Relaxed structures from a DFT study of an O vacancy near the interface of SiO2 on 4H-SiC(1-100)

They can include metastable forms and reference structures, such as a clean host or a free molecule. Learned potentials proposed many of the starting structures, and made any amorphous part.

A periodic cell (C160H8O137Si224, charge +1, net moment 1 μB), relaxed in HSE06:
529
Lattice="12.3112 10.0772 0 -12.3112 10.0772 0 -0.1149 0.7693 25.09" pbc="T T T"
Si -4.681 5.167 0.197
Si 4.572 5.289 0.226
C -4.539 7.072 0.209
C 7.774 7.072 0.219
C -7.695 7.195 0.167
C 1.505 7.17 0.236
C 4.623 7.194 0.173
H -9.26 10.029 0.195
H 3.048 10.029 0.187
Si -4.671 15.244 0.21
Si 4.535 15.357 0.185
Si 1.502 5.277 0.297
Si 1.489 15.372 0.33
C 1.501 17.263 0.253
Si -1.556 5.141 0.359
C -1.56 7.033 0.367
Si -1.551 15.223 0.371
C -1.56 17.115 0.38
C -3.149 4.54 1.135
Si -9.243 7.762 1.146
Si -6.136 7.77 1.069
Si 3.07 7.759 1.144
Si 6.182 7.774 1.077
Si 3.036 12.863 1.131
C -3.146 14.617 1.147
C -6.212 14.653 1.087
C 6.083 14.654 1.061
Si -0.002 2.643 1.172
Si -3.116 2.695 1.24
Si 3.052 2.77 1.188
C 0.01 4.53 1.16
C 3.052 4.669 1.186
Si -3.087 7.755 1.208
Si -0.022 7.754 1.187
Si 9.226 7.756 1.218
C -9.254 9.631 1.218
C -0.063 9.633 1.205
C 3.053 9.626 1.208
C -6.131 9.654 1.18
C -3.107 9.65 1.197
C 6.181 9.655 1.178
C 9.204 9.652 1.199
Si -0.005 12.728 1.176
Si -6.196 12.766 1.167
Si -3.112 12.772 1.246
Si 6.106 12.768 1.152
C 0 14.614 1.19
C 3.045 14.756 1.195
Si -0.021 17.835 1.198
C -0.065 19.714 1.213
Si -7.704 10.274 2.045
Si 4.603 10.28 2.035
C -7.737 12.174 2.038
C 1.54 12.163 2.039
C 4.559 12.178 2.011
C -1.555 2.08 2.08
C 1.539 2.083 2.052
Si -10.8 10.266 2.061
Si -4.633 10.264 2.108
Si -1.576 10.26 2.11
Si 1.51 10.27 2.054
Si 7.677 10.268 2.106
Si 10.734 10.262 2.113
C -4.662 12.16 2.086
C -1.555 12.155 2.085
C 7.644 12.163 2.078
Si -6.192 5.216 2.883
Si -3.122 5.211 2.922
Si -0.014 5.199 2.946
Si 6.127 5.218 2.9
C -6.153 7.115 2.863
C -0.015 7.098 2.943
C 3.063 7.135 2.925
C 6.16 7.116 2.869
Si -3.119 15.288 2.932
C 3.063 17.214 2.93
Si 3.055 5.25 2.959
C -3.094 7.106 2.955
Si -0.018 15.277 2.961
Si 3.054 15.327 2.959
C -3.094 17.184 2.963
C -0.017 17.177 2.954
Si -1.56 2.702 3.841
Si 1.521 2.704 3.833
C -4.658 4.593 3.805
C -1.571 4.59 3.812
C 1.521 4.594 3.843
C 4.595 4.599 3.814
Si -7.698 7.749 3.794
Si -4.638 7.734 3.819
Si -1.554 7.729 3.841
Si 1.521 7.746 3.829
Si 7.674 7.736 3.825
Si 4.613 7.752 3.793
C -10.802 9.633 3.834
C -7.705 9.637 3.819
C 1.509 9.633 3.828
C 4.603 9.64 3.812
Si -7.725 12.785 3.822
Si -4.647 12.781 3.844
Si -1.559 12.779 3.845
Si 1.523 12.783 3.823
Si 4.579 12.786 3.804
Si 7.66 12.783 3.836
C -4.654 14.67 3.817
C -1.573 14.666 3.826
C 1.521 14.672 3.85
C 4.595 14.676 3.811
Si -1.554 17.808 3.848
Si 1.522 17.822 3.835
C -4.633 9.621 3.858
C -1.565 9.618 3.862
C 7.678 9.623 3.857
C 10.745 9.62 3.864
Si -0.023 0.182 4.731
C -0.022 2.08 4.716
Si -9.254 10.259 4.709
Si -6.177 10.262 4.719
Si -3.097 10.257 4.742
Si -0.022 10.26 4.728
Si 3.056 10.261 4.704
Si 6.132 10.264 4.714
Si 9.212 10.259 4.742
C -9.258 12.156 4.708
C -6.186 12.156 4.703
C -3.099 12.154 4.725
C -0.019 12.157 4.715
C 3.052 12.156 4.703
C 6.12 12.157 4.693
C 9.209 12.156 4.719
Si -4.647 5.225 5.588
Si -1.567 5.224 5.595
Si 1.511 5.226 5.619
Si 4.594 5.228 5.591
C -7.707 7.121 5.578
C -4.638 7.116 5.593
C -1.558 7.114 5.61
C 1.517 7.119 5.609
C 4.603 7.123 5.577
C 7.674 7.117 5.598
Si -4.644 15.303 5.597
Si -1.568 15.301 5.604
Si 1.512 15.302 5.623
Si 4.594 15.303 5.588
C -1.559 17.191 5.617
C 1.517 17.196 5.615
Si -0.031 2.706 6.487
C -3.101 4.594 6.478
C -0.038 4.595 6.495
C 3.057 4.595 6.496
Si -6.172 7.743 6.476
Si -3.098 7.742 6.491
Si -0.027 7.742 6.503
Si 3.063 7.742 6.484
Si 6.138 7.745 6.477
C -9.259 9.629 6.484
C -6.174 9.63 6.486
C -3.092 9.63 6.507
C -0.025 9.629 6.499
C 3.051 9.63 6.481
C 6.136 9.632 6.483
C 9.218 9.631 6.507
Si -9.264 12.781 6.477
Si -6.179 12.78 6.467
Si -3.095 12.782 6.497
Si -0.029 12.783 6.487
Si 3.047 12.781 6.473
Si 6.129 12.78 6.46
Si 9.214 12.782 6.492
C -6.186 14.668 6.469
C -3.1 14.671 6.487
C -0.037 14.672 6.501
C 3.058 14.672 6.497
C 6.126 14.668 6.465
Si -3.098 17.82 6.496
Si -0.026 17.818 6.508
Si 3.064 17.817 6.487
C -0.025 19.706 6.502
C -7.718 12.154 7.328
C 4.593 12.154 7.325
C 7.668 12.156 7.35
C -1.557 2.087 7.394
C 1.5 2.078 7.356
Si -10.8 10.26 7.377
Si -7.717 10.258 7.357
Si -4.634 10.262 7.373
Si -1.555 10.266 7.397
Si 1.511 10.262 7.375
Si 4.593 10.259 7.354
Si 7.675 10.263 7.371
Si 10.755 10.265 7.397
C -4.641 12.156 7.355
C -1.555 12.164 7.397
C 1.502 12.156 7.357
C -6.164 7.115 8.244
C 6.145 7.116 8.245
Si -6.187 15.302 8.235
Si 6.125 15.301 8.232
Si -3.1 5.228 8.258
Si -0.048 5.226 8.278
Si 3.056 5.223 8.28
C -3.098 7.12 8.265
C -0.036 7.118 8.286
C 3.063 7.117 8.269
Si -3.099 15.305 8.265
Si -0.047 15.302 8.284
Si 3.057 15.299 8.283
C -3.098 17.198 8.269
C -0.035 17.194 8.29
C 3.065 17.193 8.271
Si 1.488 2.696 9.122
C -4.652 4.595 9.091
C 1.491 4.587 9.142
Si -7.686 7.73 9.141
Si -4.633 7.748 9.148
Si 1.514 7.743 9.149
Si 4.623 7.731 9.141
Si 7.677 7.748 9.149
C -7.712 9.614 9.12
C -4.627 9.633 9.143
C 4.598 9.615 9.119
C 7.683 9.633 9.141
Si -7.715 12.781 9.077
Si -4.644 12.785 9.12
Si 1.49 12.774 9.124
Si 4.596 12.781 9.076
Si 7.666 12.785 9.116
C -4.653 14.672 9.094
C 1.492 14.664 9.148
Si -1.558 2.712 9.181
C -1.583 4.604 9.204
C 4.609 4.593 9.165
Si -1.579 7.748 9.18
C -10.807 9.628 9.155
C -1.551 9.637 9.174
C 1.503 9.629 9.153
C 10.759 9.637 9.174
Si -1.556 12.79 9.184
C -1.581 14.682 9.211
C 4.611 14.67 9.164
Si -1.579 17.825 9.184
Si 1.516 17.818 9.153
C -9.257 12.122 9.904
C 3.055 12.122 9.906
Si -9.248 10.225 10.005
Si 3.062 10.226 10.004
Si -6.179 10.263 9.988
Si -3.091 10.274 10.043
Si 6.13 10.264 9.986
Si 9.218 10.274 10.04
C -6.199 12.146 9.952
C 6.112 12.147 9.951
C -3.112 12.157 10.016
C 9.198 12.157 10.013
C -0.013 2.096 10.1
Si -0.021 10.271 10.082
C -0.012 12.175 10.104
Si -0.021 20.346 10.08
Si -4.663 5.234 10.836
Si -4.662 15.312 10.838
Si 1.481 5.235 10.905
C -7.644 7.113 10.926
C -4.63 7.134 10.931
C 1.517 7.125 10.924
C 4.664 7.113 10.927
C 7.68 7.134 10.931
Si 1.482 15.311 10.914
C 1.519 17.202 10.93
Si 4.648 5.22 10.975
Si -1.598 5.258 11.007
C -1.602 7.151 10.986
Si -1.594 15.334 11.016
Si 4.649 15.296 10.974
C -1.601 17.228 10.991
Si -9.277 12.776 11.598
Si 3.036 12.775 11.601
C 3.03 4.586 11.733
Si -6.242 12.753 11.7
Si 6.068 12.753 11.701
C 3.035 14.663 11.735
C -3.192 4.565 11.775
Si 3.107 7.695 11.767
Si -6.135 7.805 11.824
Si -0.032 7.764 11.798
Si 6.174 7.806 11.822
C -9.236 9.567 11.788
C 3.075 9.567 11.787
C -6.172 9.679 11.754
C -3.089 9.697 11.832
C 6.139 9.679 11.751
C 9.221 9.697 11.829
Si -3.101 12.764 11.786
Si 9.208 12.764 11.782
C -6.104 14.626 11.845
C -3.192 14.643 11.777
C 6.208 14.626 11.845
Si -0.03 17.837 11.804
Si 3.112 17.771 11.769
Si -0.014 2.751 11.911
C -0.047 4.647 11.907
Si -3.138 7.821 11.867
C -0.019 9.626 11.879
Si -0.012 12.83 11.918
C -0.046 14.726 11.924
Si -3.139 17.898 11.867
C -0.019 19.702 11.877
C 1.613 2.052 12.641
Si -7.718 10.28 12.64
Si 4.592 10.28 12.639
C 1.615 12.129 12.644
C -7.797 12.171 12.577
C -4.708 12.2 12.626
C 4.515 12.169 12.581
C 7.604 12.201 12.625
C -1.576 2.088 12.701
Si -10.742 10.223 12.677
Si 1.57 10.223 12.68
Si -4.662 10.335 12.66
Si 7.648 10.335 12.658
C -1.575 12.167 12.706
Si -1.55 10.296 12.785
Si 10.761 10.294 12.777
O -3.618 4.944 13.128
O -3.618 15.021 13.131
O 3.264 6.921 13.221
O 3.282 16.998 13.221
O -0.077 7.101 13.298
O -0.075 17.18 13.306
Si 2.97 5.332 13.435
Si 2.986 15.409 13.438
O -5.926 7.506 13.453
O 6.38 7.508 13.451
O -3.342 7.57 13.499
Si -5.157 14.522 13.502
Si 7.153 14.523 13.505
O -3.345 17.648 13.498
Si 0.069 5.505 13.582
Si 0.08 15.585 13.61
H -1.645 2.477 13.725
H -1.642 12.557 13.73
O 2.118 2.524 13.925
O 2.12 12.603 13.924
O -4.998 12.913 13.864
O 7.317 12.913 13.863
H -7.679 9.835 14.047
H 4.632 9.829 14.045
Si -8.554 12.859 14.103
Si 3.759 12.854 14.112
O 1.542 5.239 14.18
O -10.588 9.728 14.213
O -4.703 9.731 14.176
O 1.726 9.719 14.213
O 7.607 9.732 14.174
O 1.562 15.325 14.183
O 3.98 4.405 14.318
Si -4.657 8.105 14.322
Si 7.65 8.106 14.318
O 3.997 14.478 14.314
O -1.492 9.845 14.364
O 10.816 9.838 14.355
O -5.673 5.116 14.847
O -0.967 5.084 14.752
O -5.687 15.195 14.836
O -0.921 15.178 14.81
O -8.127 12.171 15.477
O 4.18 12.16 15.482
O 2.779 7.747 15.748
Si 1.752 9.01 15.657
O 2.783 17.832 15.741
Si 1.757 19.092 15.655
O -4.66 7.836 15.918
O 7.641 7.834 15.914
Si -1.132 9.435 15.891
Si -1.137 19.489 15.875
O 0.227 8.543 15.962
O 0.232 18.622 15.959
Si -1.029 4.689 16.308
O -1.329 3.102 16.427
O -7.252 6.414 16.44
O 5.07 6.417 16.443
Si -0.972 14.771 16.372
Si 6.087 15.241 16.359
Si -6.203 15.251 16.357
O -1.291 13.187 16.457
O -2.362 8.7 16.608
O -2.364 18.756 16.594
O -10.029 10.114 16.741
O 2.279 10.102 16.745
Si -8.331 7.536 16.822
Si 3.984 7.532 16.819
O -0.806 10.711 16.808
O 11.48 10.696 16.796
Si -8.096 12.919 16.904
Si 4.189 12.917 16.911
O 5.477 13.864 16.945
O 0.421 4.942 17.047
O -6.825 13.879 16.952
O 2.968 3.868 17.117
O -2.208 5.449 17.081
O -7.688 9.034 17.077
O 4.617 9.026 17.096
O 2.951 13.934 17.108
O 0.45 15.014 17.145
O -2.181 15.536 17.103
Si -3.816 8.374 17.229
Si 8.495 8.359 17.222
O -4.885 15.362 17.229
O -4.916 5.285 17.254
Si -0.649 2.041 17.432
Si -0.62 12.129 17.477
O 0.904 2.444 17.664
Si 1.498 3.937 17.711
Si -8.717 10.157 17.702
Si 3.583 10.155 17.711
O 0.929 12.51 17.726
Si 1.529 14.011 17.847
O 4.178 11.647 17.926
O -8.13 11.658 17.919
Si -3.544 5.55 17.995
O 7.776 9.647 17.956
O -4.549 9.652 17.962
Si -3.522 15.624 18
O 3.264 7.096 18.214
O 3.256 17.202 18.215
O -3.642 7.155 18.325
O -3.65 17.232 18.327
O -1.278 2.177 18.912
O -1.285 12.247 18.937
O -3.45 4.38 19.141
O -9.117 9.62 19.177
O 3.175 9.593 19.182
O -3.467 14.468 19.15
O 1.658 4.419 19.294
O 1.805 14.42 19.383
Si -8.985 8.041 19.55
Si 3.335 8.021 19.54
Si -4.337 10.239 19.494
Si 7.979 10.218 19.49
O -2.763 9.853 19.645
O 9.559 9.843 19.658
O -4.47 11.897 19.776
O 7.827 11.883 19.755
O -7.517 7.793 20.161
O 4.79 7.769 20.173
O -0.621 8.284 20.33
Si 8.477 13.347 20.293
Si -3.796 13.356 20.312
O 2.058 7.587 20.428
O -0.636 18.259 20.362
Si -1.142 2.126 20.511
O -5.333 9.346 20.463
O 6.978 9.326 20.456
Si -1.059 12.3 20.537
O 2.063 17.738 20.451
Si 0.774 4.476 20.585
Si -1.685 9.46 20.765
Si -1.672 19.449 20.762
Si 1.204 14.444 20.88
O 0.072 3.145 21.016
O 0.23 5.866 21.042
O 0.171 13.211 21.026
O -2.487 2.784 21.073
Si 0.591 7.496 21.053
Si -6.224 8.096 21.072
Si 6.094 8.078 21.076
O 11.509 10.732 21.052
O -0.82 10.79 21.083
O -2.444 12.915 21.087
O 0.401 15.848 21.06
Si 0.608 17.452 21.074
O -5.394 6.708 21.245
O 6.921 6.693 21.256
O -4.571 14.278 21.437
O 7.735 14.286 21.418
O -2.644 8.981 21.957
O 9.658 8.974 21.965
O 2.429 14.239 21.954
Si -4.539 5.671 22.164
Si -4.529 15.736 22.179
O -3.088 6.435 22.341
O -3.086 16.508 22.362
O -6.827 8.372 22.536
O 5.486 8.36 22.536
O 0.639 7.94 22.575
O 0.627 18.002 22.579
Si -2.945 7.892 23.078
O -9.371 8.986 23.139
O 2.949 8.978 23.134
Si -2.945 17.964 23.093
Si 2.743 14.595 23.503
Si 2.861 4.47 23.597
Si -7.834 8.944 23.636
Si 4.487 8.94 23.637
O -5 5.481 23.717
Si 1.425 8.818 23.672
O -11.539 10.312 23.702
O 0.777 10.318 23.706
O -5.001 15.556 23.733
Si 1.413 18.877 23.664
O 4.184 5.405 23.797
O -7.34 10.507 23.765
O 4.978 10.499 23.763
O 4.094 15.502 23.766
O 1.534 5.38 23.863
O -4.31 8.237 23.924
O 7.998 8.235 23.934
O -1.813 10.944 23.917
O -4.658 10.981 23.886
O 7.658 10.977 23.883
O 10.503 10.951 23.914
O 1.461 15.508 23.921
H -1.624 5.498 24.036
O -1.663 8.103 24.049
H -1.618 15.579 24.049
O -1.668 18.194 24.065
Si -0.321 1.034 24.591
Si -0.326 11.122 24.587
Si -6.131 11.199 24.583
Si 6.185 11.198 24.578
Si -3.235 11.286 24.627
Si 9.079 11.283 24.627
O -9.397 13.288 24.63
O 2.861 13.348 24.575
O -0.073 2.651 24.781
O -0.09 12.735 24.786
O -6.344 12.807 24.776
O 5.972 12.803 24.763
O -3.222 12.905 24.835
O 9.092 12.903 24.83
